Relaxed surfaces of Mg2RuO3Sr3 (P4/nmm)

Miller indices refer to the conventional cell with roughly a = 3.6 Å, c = 23.8 Å. A slab's termination, or an adsorbate's site, needn't be the most stable one. Unless it was free, the lattice is the bulk crystal's, which may come from another functional.

A (001) slab with Sr2O2 beyond the crystal's formula (4 Mg, 8 O, 2 Ru and 8 Sr atoms), relaxed in r2SCAN:
22
Lattice="3.582 0 0 0 3.582 0 0 0 41.8603" pbc="T T F"
Sr 0.896 0.896 7.714
O 2.687 2.687 7.788
O 0.896 0.896 10.273
Sr 2.687 2.687 10.296
Sr 0.896 0.896 12.903
O 2.687 2.687 12.922
O 0.896 0.896 15.488
Sr 2.687 2.687 15.522
Mg 0.896 0.896 17.572
Ru 2.687 2.687 18.867
Mg 0.896 0.896 20.186
Mg 2.687 2.687 21.675
Ru 0.896 0.896 22.994
Mg 2.687 2.687 24.288
Sr 0.896 0.896 26.338
O 2.687 2.687 26.372
O 0.896 0.896 28.938
Sr 2.687 2.687 28.957
Sr 0.896 0.896 31.564
O 2.687 2.687 31.588
O 0.896 0.896 34.072
Sr 2.687 2.687 34.146

A (001) slab with Sr4O4 beyond the crystal's formula (4 Mg, 10 O, 2 Ru and 10 Sr atoms), relaxed in r2SCAN:
26
Lattice="3.582 0 0 0 3.582 0 0 0 47.0777" pbc="T T F"
Sr 2.687 2.687 7.724
O 0.896 0.896 7.792
Sr 0.896 0.896 10.303
O 2.687 2.687 10.28
O 0.896 0.896 12.922
Sr 2.687 2.687 12.909
Sr 0.896 0.896 15.516
O 2.687 2.687 15.521
O 0.896 0.896 18.103
Sr 2.687 2.687 18.132
Mg 0.896 0.896 20.183
Ru 2.687 2.687 21.476
Mg 0.896 0.896 22.796
Mg 2.687 2.687 24.282
Ru 0.896 0.896 25.601
Mg 2.687 2.687 26.895
Sr 0.896 0.896 28.946
O 2.687 2.687 28.975
O 0.896 0.896 31.557
Sr 2.687 2.687 31.562
Sr 0.896 0.896 34.169
O 2.687 2.687 34.156
O 0.896 0.896 36.798
Sr 2.687 2.687 36.774
O 2.687 2.687 39.286
Sr 0.896 0.896 39.354

A (001) slab (4 Mg, 6 O, 2 Ru and 6 Sr atoms), relaxed in r2SCAN:
18
Lattice="3.582 0 0 0 3.582 0 0 0 36.6496" pbc="T T F"
Sr 2.687 2.687 7.716
O 0.896 0.896 7.786
Sr 0.896 0.896 10.295
O 2.687 2.687 10.274
O 0.896 0.896 12.89
Sr 2.687 2.687 12.912
Mg 0.896 0.896 14.967
Ru 2.687 2.687 16.26
Mg 0.896 0.896 17.579
Mg 2.687 2.687 19.071
Ru 0.896 0.896 20.39
Mg 2.687 2.687 21.683
Sr 0.896 0.896 23.738
O 2.687 2.687 23.76
O 0.896 0.896 26.375
Sr 2.687 2.687 26.355
Sr 0.896 0.896 28.934
O 2.687 2.687 28.863

A (001) slab with Mg4Sr4O2 beyond the crystal's formula (12 Mg, 14 O, 4 Ru and 16 Sr atoms), relaxed in r2SCAN:
46
Lattice="3.582 0 0 0 7.1641 0 0 0 50.1264" pbc="T T F"
Sr 2.687 2.796 9.771
Sr 2.687 6.162 9.77
O 0.896 4.48 10.05
Mg 0.896 4.479 12.181
Mg 0.896 0.893 12.355
Mg 2.687 2.745 13.875
Mg 2.687 6.211 13.876
Ru 0.896 0.896 15.126
Ru 0.896 4.478 15.146
Mg 2.687 2.699 16.482
Mg 2.687 6.258 16.483
Sr 0.896 0.897 18.537
O 2.687 2.687 18.572
Sr 0.896 4.478 18.552
O 2.687 6.27 18.572
O 0.896 0.896 21.155
Sr 2.687 2.685 21.159
O 0.896 4.477 21.158
Sr 2.687 6.27 21.159
Sr 0.896 0.896 23.762
O 2.687 2.686 23.762
Sr 0.896 4.478 23.761
O 2.687 6.269 23.762
O 0.896 0.895 26.364
Sr 2.687 2.687 26.365
O 0.896 4.478 26.365
Sr 2.687 6.268 26.364
Sr 0.896 0.894 28.967
O 2.687 2.687 28.968
Sr 0.896 4.479 28.967
O 2.687 6.268 28.971
O 0.896 0.894 31.554
Sr 2.687 2.686 31.575
O 0.896 4.477 31.554
Sr 2.687 6.268 31.589
Mg 0.896 0.906 33.644
Mg 0.896 4.465 33.644
Ru 2.687 2.686 34.981
Ru 2.687 6.268 35
Mg 0.896 0.953 36.25
Mg 0.896 4.419 36.252
Mg 2.687 6.271 37.771
Mg 2.687 2.685 37.945
O 2.687 2.684 40.076
Sr 0.896 1.002 40.357
Sr 0.896 4.368 40.355

A (001) slab with Mg4Sr2 beyond the crystal's formula (12 Mg, 12 O, 4 Ru and 14 Sr atoms), relaxed in r2SCAN:
42
Lattice="5.0658 0 0 0 5.0658 0 0 0 50.0564" pbc="T T F"
Sr 3.799 0 9.684
Mg 1.266 0 12.257
Mg 3.799 2.533 12.257
Mg 3.799 0 13.832
Mg 1.266 2.533 13.868
Ru 1.266 0 15.06
Ru 3.799 2.533 15.06
Mg 3.799 0 16.434
Mg 1.266 2.533 16.45
Sr 1.266 0 18.504
O 3.799 0 18.53
O 1.266 2.533 18.534
Sr 3.799 2.533 18.504
O 1.266 0 21.118
Sr 3.799 0 21.12
Sr 1.266 2.533 21.121
O 3.799 2.533 21.118
Sr 1.266 0 23.725
O 3.799 0 23.725
O 1.266 2.533 23.726
Sr 3.799 2.533 23.726
O 1.266 0 26.331
Sr 3.799 0 26.331
Sr 1.266 2.533 26.331
O 3.799 2.533 26.331
Sr 1.266 0 28.935
O 3.799 0 28.938
O 1.266 2.533 28.938
Sr 3.799 2.533 28.937
O 1.266 0 31.522
O 3.799 2.533 31.527
Sr 3.799 0 31.552
Sr 1.266 2.533 31.552
Mg 1.266 0 33.607
Mg 3.799 2.533 33.622
Ru 3.799 0 34.996
Ru 1.266 2.533 34.996
Mg 1.266 0 36.189
Mg 3.799 2.533 36.224
Mg 3.799 0 37.8
Mg 1.266 2.533 37.8
Sr 3.799 2.533 40.373

A (001) slab with Sr6O6 beyond the crystal's formula (4 Mg, 12 O, 2 Ru and 12 Sr atoms), relaxed in r2SCAN:
30
Lattice="3.582 0 0 0 3.582 0 0 0 52.3056" pbc="T T F"
Sr 0.896 0.896 7.733
O 2.687 2.687 7.805
O 0.896 0.896 10.288
Sr 2.687 2.687 10.311
Sr 0.896 0.896 12.917
O 2.687 2.687 12.931
O 0.896 0.896 15.524
Sr 2.687 2.687 15.525
Sr 0.896 0.896 18.13
O 2.687 2.687 18.137
O 0.896 0.896 20.715
Sr 2.687 2.687 20.746
Mg 0.896 0.896 22.796
Ru 2.687 2.687 24.088
Mg 0.896 0.896 25.409
Mg 2.687 2.687 26.897
Ru 0.896 0.896 28.218
Mg 2.687 2.687 29.509
Sr 0.896 0.896 31.559
O 2.687 2.687 31.59
O 0.896 0.896 34.169
Sr 2.687 2.687 34.176
Sr 0.896 0.896 36.781
O 2.687 2.687 36.781
O 0.896 0.896 39.374
Sr 2.687 2.687 39.389
Sr 0.896 0.896 41.994
O 2.687 2.687 42.017
O 0.896 0.896 44.501
Sr 2.687 2.687 44.573
